Relaxed point defects in Ca2TiO4 (Pbca)

Each is one defect in a periodic cell, named by the atoms that it adds and removes. Nearby atoms may have rearranged, and its site needn't be the most stable one. Unless it was free, the lattice is the bulk crystal's, which may come from another functional.

Ti in place of one O atom (Ca32O63Ti17, charge +6), loosely relaxed in r2SCAN:
112
Lattice="-10.835 0 0 0 0 11.8822 -5.4175 10.78 0" pbc="T T T"
Ti -5.522 5.492 0.014
O -9.385 9.564 0.039
O -4.261 1.529 0.107
Ti -8.197 8.095 0.073
O -14.744 9.616 0.071
O -12.556 6.419 0.228
O -7.065 6.447 0.156
O -9.747 6.9 0.226
O -4.448 7.118 0.449
O -4.6 4.931 1.681
Ca -5.757 8.688 1.686
Ca -8.081 0.014 1.756
Ca -2.759 0.062 1.758
O -0.266 0.148 1.831
O -2.474 2.467 1.817
Ca -10.692 2.557 1.783
Ca -5.542 2.587 1.758
Ca -12.992 4.634 1.83
Ca -8.415 5.251 1.754
Ca -10.958 8.231 1.774
O -8.101 2.775 1.888
O -10.77 5.022 1.94
O -11.04 10.685 1.935
O -8.009 8.334 1.951
O -13.497 8.197 2.062
Ti -3.843 6.721 2.343
O -5.081 7.428 3.42
O -13.7 5.812 3.649
O -8.321 0.087 4.018
O -2.992 0.114 3.978
O -10.582 2.535 4.036
O -5.365 2.566 3.978
O -8.232 5.365 3.975
O -10.725 7.885 3.977
Ca -5.386 0.094 4.204
Ca -10.716 0.22 4.203
Ca -2.803 2.454 4.204
Ca -8.158 2.688 4.218
Ca -10.684 5.458 4.207
Ca -8.259 8.044 4.181
Ca -5.436 5.203 4.285
Ca -13.335 8.287 4.339
O -6.562 9.504 5.505
O -12.092 4.203 5.573
O -6.921 6.894 5.746
O -12.012 9.571 5.747
O -3.895 3.88 5.758
O -1.474 1.434 5.896
O -6.647 4.136 5.87
Ti -8.104 5.383 5.943
O -12.369 6.873 5.945
Ti -10.812 8.075 5.944
Ti -8.089 10.698 5.892
Ti -8.153 0.031 6.006
O -6.906 1.469 5.965
Ti -5.385 2.636 5.966
Ti -10.867 2.733 5.959
Ti -2.719 5.387 5.977
O -4.298 6.5 6.018
O -14.763 9.208 5.952
O -9.306 9.22 5.956
O -4.174 1.173 6.135
O -9.359 3.919 6.068
O -9.618 6.564 6.104
Ti -5.432 8.036 6.082
O -9.615 1.221 6.24
Ca -7.967 2.815 7.631
Ca -10.945 5.345 7.627
Ca -10.899 10.633 7.639
Ca -5.548 10.728 7.633
Ca -2.759 2.695 7.714
Ca -8.153 7.966 7.668
Ca -13.399 8.162 7.7
O -13.442 5.216 7.808
Ca -5.45 5.276 7.778
O -7.893 10.52 7.831
O -11.191 2.929 7.893
O -5.45 2.886 7.882
O -7.853 5.407 7.912
O -5.672 8.135 7.875
O -10.982 8.178 7.891
O -13.298 10.522 7.885
O -15.886 10.646 9.807
O -5.298 0.025 9.91
O -8.131 2.596 9.864
O -10.857 5.589 9.932
O -3.216 3.078 10.031
O -13.748 7.826 9.986
O -8.36 7.927 9.963
Ca -8.257 10.409 10.017
Ca -8.118 0.066 10.075
Ca -5.476 2.508 10.089
Ca -10.637 2.78 10.059
Ca -13.444 5.364 10.058
Ca -8.278 5.538 10.092
O -5.064 5.592 10.134
Ca -10.758 8.058 10.108
Ca -5.306 8.117 10.11
O -1.534 1.127 11.226
Ti -10.775 0.033 11.648
O -6.681 9.276 11.6
Ti -2.616 2.465 11.677
O -12.112 3.844 11.695
O -9.328 4.21 11.698
O -12.073 9.196 11.736
O -6.961 1.163 11.838
O -9.665 1.542 11.838
Ti -8.093 2.722 11.809
O -6.461 3.845 11.821
Ti -13.559 8.071 11.817
Ti -10.878 5.402 11.854
Ti -10.862 10.774 11.86

Ti in place of one O atom (Ca32O63Ti17, charge +5, atomic moments summing to 0.5 μB), loosely relaxed in r2SCAN:
112
Lattice="-10.835 0 0 0 0 11.8822 -5.4175 10.78 0" pbc="T T T"
O -6.891 6.503 0.011
O -6.546 3.842 0.068
O -9.302 4.263 0.079
Ti -8.128 8.079 0.086
O -14.761 9.661 0.071
O -9.637 6.93 0.189
O -4.225 6.913 0.245
O -9.309 9.626 0.191
O -4.315 1.647 0.269
O -3.81 4.345 0.606
Ca -6.029 2.204 1.722
Ca -13.218 6.018 1.706
Ca -10.884 8.329 1.737
Ca -5.45 8.355 1.734
Ca -2.647 0.152 1.76
Ca -10.862 2.74 1.786
Ca -8.332 5.534 1.755
Ca -13.614 10.752 1.778
O -0.215 0.039 1.888
O -8.228 2.538 1.949
O -10.983 5.384 1.945
O -13.278 8.263 1.919
O -11.16 10.714 1.947
O -7.84 8.05 1.973
O -2.43 2.602 2.094
Ti -3.852 3.754 2.48
O -4.898 2.761 3.63
O -3.26 5.048 3.566
O -2.811 0.012 4.03
O -8.3 5.244 3.972
O -5.186 8.046 3.979
O -10.499 8.139 3.959
O -13.906 10.748 4.038
O -10.737 2.585 4.074
Ca -10.836 0.119 4.204
Ca -8.358 2.737 4.209
Ca -10.715 5.419 4.208
Ca -8.128 8.235 4.195
Ca -13.656 8.353 4.197
Ca -10.677 10.761 4.207
Ca -5.525 5.64 4.264
Ca -2.501 2.509 4.472
O -12.392 6.853 5.534
O -6.845 1.536 5.586
O -12.05 4.216 5.714
O -6.932 6.885 5.735
O -12.048 9.568 5.745
O -6.528 4.213 5.77
Ti -10.856 8.036 5.843
O -6.616 9.545 5.83
Ti -8.081 0.051 5.945
Ti -8.114 5.389 5.917
O -4.189 1.2 6.042
O -1.409 1.399 6.035
O -9.643 6.548 6.038
O -4.224 6.511 6.005
Ti -5.383 8.103 5.971
Ti -8.132 10.702 6.018
Ti -10.817 2.705 6.068
Ti -5.394 2.709 6.065
O -3.811 3.825 6.129
O -9.314 3.886 6.121
Ti -13.519 5.376 6.101
O -9.339 9.254 6.101
O -9.565 1.26 6.235
O -14.749 9.302 6.189
Ca -5.519 10.7 7.646
Ca -8.037 2.635 7.672
Ca -10.813 5.333 7.693
Ca -5.537 5.431 7.699
Ca -8.079 7.93 7.672
Ca -13.414 8.086 7.675
Ca -10.823 10.592 7.695
Ca -2.687 2.493 7.8
O -11.069 8.059 7.842
O -7.74 0.106 7.872
O -5.65 2.712 7.869
O -11.169 2.916 7.946
O -7.884 5.434 7.876
O -13.243 5.569 7.883
O -5.673 7.944 7.881
O -7.972 10.768 7.94
O -10.675 0.019 9.865
O -5.054 0.167 9.936
O -8.268 2.793 9.909
O -10.581 5.462 9.924
O -13.907 8.098 9.887
O -3.148 3 10.003
O -5.163 5.327 10.001
O -8.276 8.016 9.962
Ca -8.266 0.026 10.074
Ca -5.512 2.578 10.14
Ca -10.742 2.745 10.106
Ca -8.214 5.411 10.123
Ca -2.73 5.387 10.12
Ca -10.71 7.91 10.101
Ca -5.426 8.071 10.114
Ca -8.127 10.493 10.132
O -12.02 9.301 11.53
O -1.638 1.213 11.632
O -12.316 6.665 11.636
O -6.988 1.18 11.715
O -12.052 3.902 11.725
Ti -13.58 8.184 11.735
O -6.626 9.29 11.718
Ti -0.053 0.06 11.804
Ti -8.22 2.714 11.837
Ti -2.77 2.698 11.774
Ti -10.86 5.397 11.848
Ti -5.407 5.367 11.808
Ti -10.836 10.762 11.771
O -9.748 1.588 11.871

Ti in place of one Ca atom (Ca31O64Ti17, charge +2), relaxed in r2SCAN:
112
Lattice="-10.835 0 0 0 0 11.8822 -5.4175 10.78 0" pbc="T T T"
Ti -8.131 2.687 0.031
Ti -10.839 5.387 0.007
Ti -8.128 8.109 0.007
Ti -2.701 2.651 0.051
O -4.236 6.912 0.141
Ti -10.838 10.772 0.08
O -4.269 1.534 0.215
O -3.874 4.2 0.217
O -9.65 6.934 0.165
O -14.722 9.643 0.237
O -9.708 1.519 0.265
O -9.298 4.23 0.256
O -9.262 9.655 0.26
Ca -13.502 5.542 1.747
Ca -5.448 8.139 1.73
Ca -2.483 0.041 1.839
Ca -8.127 0.153 1.755
Ca -5.494 2.829 1.758
Ca -10.896 2.856 1.772
Ca -8.037 5.561 1.762
Ca -10.919 8.161 1.759
O -11.145 5.424 1.921
O -13.266 7.945 1.902
O -7.852 2.603 1.974
O -2.405 2.584 1.961
O -5.66 5.402 1.967
O -7.818 8.014 1.959
O -11.211 10.685 1.957
O -5.599 10.632 2.579
O -13.95 10.404 3.942
O -5.152 2.721 3.984
O -10.557 3.03 3.967
O -8.388 5.408 4.018
O -2.97 5.397 4.023
O -10.658 8.01 4.028
O -4.976 8.296 3.981
O -8.54 10.621 3.981
Ca -5.388 0.105 4.161
Ca -2.805 2.892 4.151
Ca -8.19 2.964 4.166
Ca -10.781 5.465 4.183
Ca -5.337 5.452 4.218
Ca -13.453 8.069 4.168
Ca -8.269 8.147 4.166
Ti -15.806 10.202 4.201
O -7.043 1.541 5.606
O -6.41 9.764 5.571
O -9.831 0.972 5.698
O -1.638 1.615 5.669
O -6.95 6.999 5.717
Ti -2.696 0.01 5.825
Ti -10.848 2.623 5.777
O -12.035 4.218 5.817
O -6.599 4.234 5.766
O -12.365 6.91 5.848
O -12.002 9.651 5.773
Ti -5.429 2.658 5.913
Ti -13.52 5.36 5.989
Ti -8.129 5.384 5.976
Ti -10.809 8.074 5.986
Ti -13.511 10.763 6.009
O -4.295 1.126 6.069
O -3.908 3.85 6.144
Ti -5.426 8.055 6.125
O -9.235 9.198 6.131
O -9.279 3.835 6.164
O -9.678 6.538 6.198
O -4.294 6.553 6.189
O -14.691 9.228 6.239
Ca -0.09 0.019 7.621
Ca -2.602 2.537 7.676
Ca -8.053 2.644 7.736
Ca -10.881 5.146 7.687
Ca -5.445 5.128 7.721
Ca -13.435 7.888 7.737
Ca -10.815 10.665 7.709
O -2.451 0.073 7.823
O -7.92 0.237 7.841
O -11.001 2.576 7.814
Ca -8.146 7.939 7.753
O -5.711 2.687 7.868
O -13.292 5.421 7.926
O -7.801 5.471 7.904
O -11.097 8.238 7.918
O -5.811 8.256 7.909
O -10.486 0.098 9.872
O -5.197 0.071 9.949
O -2.938 2.662 9.95
O -10.529 5.346 9.919
O -5.137 5.407 9.938
O -13.87 8.242 9.917
O -8.403 2.786 9.973
O -8.384 8.235 9.972
Ca -5.351 2.528 10.141
Ca -10.745 2.679 10.096
Ca -2.773 5.17 10.147
Ca -10.759 7.946 10.133
Ca -5.38 7.892 10.125
Ca -13.46 10.62 10.095
Ca -8.268 10.725 10.111
Ca -8.178 5.238 10.151
O -12.371 6.549 11.583
Ti -16.184 10.779 11.642
O -6.98 1.152 11.705
O -12.009 3.845 11.71
O -6.588 3.848 11.728
O -6.938 6.564 11.667
O -11.984 9.22 11.673
O -1.508 1.097 11.767
O -6.517 9.263 11.774
Ti -5.41 5.374 11.88
Ti -13.532 8.075 11.853
